Relaxed structures: Fm-3m RbCl(100) on Pmn21 Ag3PS4(100)

2 cells of RbCl(100) on 1 of Ag3PS4(100), with [010] along [001]; the film is strained by +4.6% and −1.0% in the plane and −0.2% along its normal. The learned potential PET-MAD placed the film on the substrate, for up to three pairs of terminations. DFT then relaxed up to 6 Å on each side of the interface, with the rest of the substrate held and the rest of the film rigid, and the same atoms of each slab alone.

The interface (18 Ag, 12 Cl, 6 P, 12 Rb and 24 S atoms), relaxed in r2SCAN+rVV10:
72
Lattice="6.4887 0 0 0 6.8547 0 0 0 56" pbc="T T F"
S 2.306 4.721 7.509
Ag 2.639 2.482 8.124
S 5.258 5.432 8.842
P 3.236 5.496 9.132
S 2.385 0.536 9.39
Ag 6.286 0.552 9.81
S 2.688 4.559 10.914
Ag 3.548 2.122 10.973
Ag 0.139 4.883 11.083
S 5.987 2.406 11.397
P 0.167 1.339 13.051
S 2.207 1.321 13.051
Ag 3.223 5.852 13.051
S 5.789 6.331 13.051
S 6.021 2.363 14.726
Ag 0.337 4.81 14.738
Ag 3.581 2.045 15.143
S 2.776 4.492 15.154
S 2.545 0.523 16.829
Ag 6.468 1.003 16.829
P 3.411 5.516 16.829
S 5.451 5.534 16.829
Ag 3.581 2.045 18.516
S 2.776 4.492 18.505
S 6.021 2.363 18.933
Ag 0.337 4.81 18.921
P 0.167 1.339 20.608
S 2.207 1.321 20.608
Ag 3.223 5.852 20.608
S 5.789 6.331 20.608
S 6.021 2.363 22.283
Ag 0.337 4.81 22.295
Ag 3.581 2.045 22.7
S 2.776 4.492 22.712
Ag 0.127 0.809 24.225
S 5.459 5.431 24.413
P 3.421 5.499 24.399
S 2.66 0.564 24.477
S 2.717 4.511 26.086
S 6.053 2.217 26.288
Ag 3.493 2.102 26.423
Ag 0.232 4.712 26.571
Ag 3.198 6.39 27.691
P 6.485 1.42 28.148
S 5.729 6.306 28.226
S 2.012 1.5 28.588
S 5.447 2.44 29.523
Ag 0.3 4.57 29.589
Rb 0.875 1.014 32.017
Cl 1.019 4.527 32.029
Rb 4.195 4.288 32.162
Cl 4.083 0.751 32.337
Cl 0.89 1.01 35.368
Rb 0.921 4.432 35.398
Cl 4.166 4.352 35.395
Rb 4.137 0.935 35.458
Rb 0.91 0.974 38.673
Cl 4.155 0.974 38.673
Cl 0.91 4.402 38.673
Rb 4.155 4.402 38.673
Cl 0.91 0.974 41.944
Rb 4.155 0.974 41.944
Rb 0.91 4.402 41.944
Cl 4.155 4.402 41.944
Rb 0.922 0.984 45.221
Cl 4.151 0.972 45.226
Cl 0.907 4.4 45.226
Rb 4.166 4.411 45.221
Cl 0.91 0.973 48.479
Rb 4.155 0.975 48.474
Rb 0.911 4.403 48.474
Cl 4.155 4.4 48.479

The strained slab of Fm-3m RbCl(100) alone (12 Cl and 12 Rb atoms), relaxed in r2SCAN+rVV10:
24
Lattice="6.4887 0 0 0 6.8547 0 0 0 30.24" pbc="T T F"
Rb 0.913 0.975 6.957
Cl 4.157 0.978 6.951
Cl 0.914 4.398 6.959
Rb 4.16 4.396 6.974
Cl 0.914 0.977 10.195
Rb 4.158 0.971 10.207
Rb 0.917 4.408 10.2
Cl 4.159 4.405 10.205
Rb 0.913 0.976 13.482
Cl 4.157 0.976 13.482
Cl 0.913 4.404 13.482
Rb 4.157 4.404 13.482
Cl 0.913 0.976 16.754
Rb 4.157 0.976 16.754
Rb 0.913 4.404 16.754
Cl 4.157 4.404 16.754
Rb 0.924 0.986 20.03
Cl 4.154 0.974 20.036
Cl 0.909 4.402 20.036
Rb 4.168 4.413 20.03
Cl 0.913 0.975 23.289
Rb 4.158 0.977 23.284
Rb 0.913 4.404 23.284
Cl 4.157 4.402 23.289
